Relaxed surfaces of TlZnB5O10 (P21/c)

Miller indices refer to the conventional cell with roughly a = 8.5 Å, b = 7.7 Å, c = 12.3 Å, beta = 129.9°. A slab's termination, or an adsorbate's site, needn't be the most stable one. Unless it was free, the lattice is the bulk crystal's, which may come from another functional.

A (11-1) slab with CH3 added as an adsorbate (B40CH3O80Tl8Zn8, net moment 1 μB), relaxed in r2SCAN with the first 100 atoms held:
140
Lattice="9.3303 0 0 -0.5327 11.5192 0 0 0 26.3035" pbc="T T F"
O 7.28 7.032 5.962
O 3.65 10.17 6.124
Tl 2.115 8.832 6.434
Zn 5.551 7.139 6.635
O -0.129 8.471 6.63
O 5.863 0.123 6.903
O 0.74 10.596 6.902
B 8.089 7.301 7.018
O -0.072 3.988 7.096
O 3.678 7.283 7.118
O 5.688 9.243 7.088
B -0.339 9.761 7.07
B 4.646 10.241 7.133
O 0.084 1.576 7.161
B 0.543 2.817 7.438
Zn 7.812 0.589 7.481
B 5.353 1.232 7.501
O 7.832 10.202 7.642
B 0.3 5.167 7.717
O 8.888 6.274 7.67
O 6.238 2.222 7.818
O 5.713 5.442 7.91
O 3.582 4.335 7.979
O 4.094 1.309 8.086
B 6.723 9.214 8.084
O 1.728 2.827 8.159
O 7.373 7.931 8.206
Tl 1.734 0.491 8.437
B 3.391 7.541 8.433
O 4.092 10.314 8.541
B 4.665 4.86 8.581
O 1.408 5.162 8.554
O 2.134 8.092 8.647
B 2.376 4.034 8.696
B 6.591 2.207 9.239
O 7.541 1.114 9.412
O 6.214 9.649 9.386
B 4.182 1.438 9.474
O 4.232 7.356 9.474
Tl 6.888 6.055 9.574
B 4.948 10.141 9.576
O 7.096 3.46 9.679
O 1.211 9.959 9.816
B 1.663 8.583 9.93
O 4.802 4.867 9.963
O 5.342 1.844 10.066
O 0.332 0.271 10.209
O 3.073 1.049 10.16
O 2.618 3.882 10.155
B 8.326 3.618 10.251
O 0.496 7.69 10.328
B 8.542 1.177 10.467
O 9.125 2.553 10.501
O 8.652 4.927 10.526
Zn 1.097 5.73 10.549
B 8.644 8.219 10.736
B 3.654 4.713 10.82
B 0.249 10.512 10.76
B 3.67 7.332 10.852
O 8.449 9.573 10.867
O 4.669 10.472 10.906
O 2.677 8.422 10.965
O 2.98 6.035 11.093
O 7.566 7.45 11.111
O 7.853 0.852 11.74
O 4.796 7.518 11.757
Zn 2.918 10.224 11.824
Tl 2.451 2.282 11.93
Tl 6.347 9.237 11.874
Zn 5.88 1.295 11.98
O 4.002 4.002 12.046
O 0.945 10.667 12.063
O 1.231 4.069 12.693
O 5.818 5.484 12.71
O 6.121 3.097 12.839
O 4.129 1.047 12.897
O 0.349 1.946 12.937
B 8.549 1.007 13.044
B 5.127 4.187 12.951
B 5.143 6.806 12.984
B 0.154 3.3 13.067
Zn 7.7 5.789 13.254
O 0.146 6.592 13.277
O -0.328 8.966 13.302
B 0.255 10.342 13.336
O 8.302 3.829 13.476
O 6.18 7.637 13.649
B 0.472 7.901 13.553
O 5.725 10.47 13.644
O 8.465 11.248 13.594
O 3.456 9.675 13.738
O 3.996 6.652 13.84
B 7.135 2.936 13.874
O 7.587 1.56 13.987
O 1.702 8.06 14.124
B 3.85 1.378 14.228
Tl 1.91 5.464 14.23
O 4.566 4.163 14.329
B 4.616 10.081 14.329
O 2.583 1.87 14.418
O 1.261 10.398 14.396
B 2.209 9.296 14.567
O 6.696 3.423 15.144
B 6.429 7.511 15.107
B 4.144 6.657 15.221
O 4.673 1.207 15.296
O 7.438 6.396 15.261
B 5.446 3.913 15.378
Tl 6.975 11.228 15.427
O 1.498 3.649 15.597
O 7.026 8.738 15.632
B 2.023 2.288 15.693
O 4.671 10.23 15.722
O 5.232 7.165 15.824
O 3.073 6.107 15.899
O 0.852 1.389 16.045
O 2.571 9.217 15.972
O 0.051 5.39 16.144
B 8.539 6.455 16.081
Zn 0.874 11.008 16.241
B 8.196 8.795 16.349
B 3.388 10.252 16.268
B 4.052 1.226 16.641
B 9.058 1.9 16.697
O 3.014 2.226 16.744
B 0.657 4.202 16.696
O 5.106 4.178 16.671
O 8.87 7.643 16.696
O 8.618 10.047 16.658
O 2.807 11.36 16.808
O 7.949 1.165 16.922
Zn 3.293 4.392 16.989
O 9.093 3.19 17.175
O 5.037 1.284 17.678
O 1.545 4.598 17.816
Tl 6.681 3.242 18.284
C 4.583 0.93 18.977
H 3.874 11.376 19.059
H 3.659 1.456 19.239
H 5.356 1.201 19.698

A (11-1) slab with CH3 added as an adsorbate (B40CH3O80Tl8Zn8, net moment 1 μB), relaxed in r2SCAN with the first 100 atoms held:
140
Lattice="9.3303 0 0 -0.5327 11.5192 0 0 0 26.3035" pbc="T T F"
O 7.28 7.032 5.962
O 3.65 10.17 6.124
Tl 2.115 8.832 6.434
Zn 5.551 7.139 6.635
O -0.129 8.471 6.63
O 5.863 0.123 6.903
O 0.74 10.596 6.902
B 8.089 7.301 7.018
O -0.072 3.988 7.096
O 3.678 7.283 7.118
O 5.688 9.243 7.088
B -0.339 9.761 7.07
B 4.646 10.241 7.133
O 0.084 1.576 7.161
B 0.543 2.817 7.438
Zn 7.812 0.589 7.481
B 5.353 1.232 7.501
O 7.832 10.202 7.642
B 0.3 5.167 7.717
O 8.888 6.274 7.67
O 6.238 2.222 7.818
O 5.713 5.442 7.91
O 3.582 4.335 7.979
O 4.094 1.309 8.086
B 6.723 9.214 8.084
O 1.728 2.827 8.159
O 7.373 7.931 8.206
Tl 1.734 0.491 8.437
B 3.391 7.541 8.433
O 4.092 10.314 8.541
B 4.665 4.86 8.581
O 1.408 5.162 8.554
O 2.134 8.092 8.647
B 2.376 4.034 8.696
B 6.591 2.207 9.239
O 7.541 1.114 9.412
O 6.214 9.649 9.386
B 4.182 1.438 9.474
O 4.232 7.356 9.474
Tl 6.888 6.055 9.574
B 4.948 10.141 9.576
O 7.096 3.46 9.679
O 1.211 9.959 9.816
B 1.663 8.583 9.93
O 4.802 4.867 9.963
O 5.342 1.844 10.066
O 0.332 0.271 10.209
O 3.073 1.049 10.16
O 2.618 3.882 10.155
B 8.326 3.618 10.251
O 0.496 7.69 10.328
B 8.542 1.177 10.467
O 9.125 2.553 10.501
O 8.652 4.927 10.526
Zn 1.097 5.73 10.549
B 8.644 8.219 10.736
B 3.654 4.713 10.82
B 0.249 10.512 10.76
B 3.67 7.332 10.852
O 8.449 9.573 10.867
O 4.669 10.472 10.906
O 2.677 8.422 10.965
O 2.98 6.035 11.093
O 7.566 7.45 11.111
O 7.853 0.852 11.74
O 4.796 7.518 11.757
Zn 2.918 10.224 11.824
Tl 2.451 2.282 11.93
Tl 6.347 9.237 11.874
Zn 5.88 1.295 11.98
O 4.002 4.002 12.046
O 0.945 10.667 12.063
O 1.231 4.069 12.693
O 5.818 5.484 12.71
O 6.121 3.097 12.839
O 4.129 1.047 12.897
O 0.349 1.946 12.937
B 8.549 1.007 13.044
B 5.127 4.187 12.951
B 5.143 6.806 12.984
B 0.154 3.3 13.067
Zn 7.7 5.789 13.254
O 0.146 6.592 13.277
O -0.328 8.966 13.302
B 0.255 10.342 13.336
O 8.302 3.829 13.476
O 6.18 7.637 13.649
B 0.472 7.901 13.553
O 5.725 10.47 13.644
O 8.465 11.248 13.594
O 3.456 9.675 13.738
O 3.996 6.652 13.84
B 7.135 2.936 13.874
O 7.587 1.56 13.987
O 1.702 8.06 14.124
B 3.85 1.378 14.228
Tl 1.91 5.464 14.23
O 4.566 4.163 14.329
B 4.616 10.081 14.329
O 2.583 1.87 14.418
O 1.26 10.399 14.397
B 2.21 9.3 14.568
O 6.692 3.411 15.149
B 6.424 7.509 15.105
B 4.14 6.661 15.221
O 4.685 1.188 15.27
O 7.422 6.387 15.257
B 5.455 3.935 15.364
Tl 6.981 11.184 15.409
O 7.034 8.733 15.628
B 2.062 2.285 15.716
O 1.535 3.656 15.655
O 4.683 10.212 15.721
O 5.226 7.176 15.824
O 3.079 6.097 15.901
O 2.568 9.23 15.976
O 0.895 1.389 16.086
O 0.043 5.382 16.145
B 8.525 6.434 16.073
B 8.206 8.784 16.343
B 3.408 10.252 16.285
Zn 0.909 10.998 16.263
O 8.639 10.032 16.643
B 4.117 1.218 16.672
B 9.08 1.895 16.689
O 3.076 2.237 16.74
B 0.637 4.198 16.707
O 5.139 4.22 16.665
O 8.861 7.624 16.693
O 2.843 11.357 16.838
O 7.992 1.112 16.912
Zn 3.301 4.343 16.967
O 9.021 3.193 17.114
O 5.073 1.172 17.687
O 1.569 4.528 17.849
Tl 6.495 2.763 17.931
H 1.285 6.545 18.283
C 1.198 5.568 18.758
H 0.168 5.411 19.084
H 1.853 5.509 19.626
